Relaxed crystal structures

Lu2S3 (Pnma), relaxed in r2SCAN+rVV10:
{"group": "Pnma", "cell": {"a": 10.372, "b": 3.754, "c": 10.296}, "sites": [["Lu", "4c", 0.9885, 0.25, 0.1872], ["Lu", "4c", 0.3077, 0.25, 0.9969], ["S", "4c", 0.046, 0.25, 0.6267], ["S", "4c", 0.226, 0.25, 0.3063], ["S", "4c", 0.3818, 0.25, 0.5559]]}

LaIrSe2S (Pnma), relaxed in r2SCAN+rVV10:
{"group": "Pnma", "cell": {"a": 8.057, "b": 3.948, "c": 13.287}, "sites": [["Ir", "4c", 0.1754, 0.25, 0.0536], ["La", "4c", 0.6102, 0.75, 0.1776], ["Se", "4c", -0.004, 0.75, 0.1002], ["Se", "4c", 0.3499, 0.75, 1.0019], ["S", "4c", 0.323, 0.25, 0.2115]]}
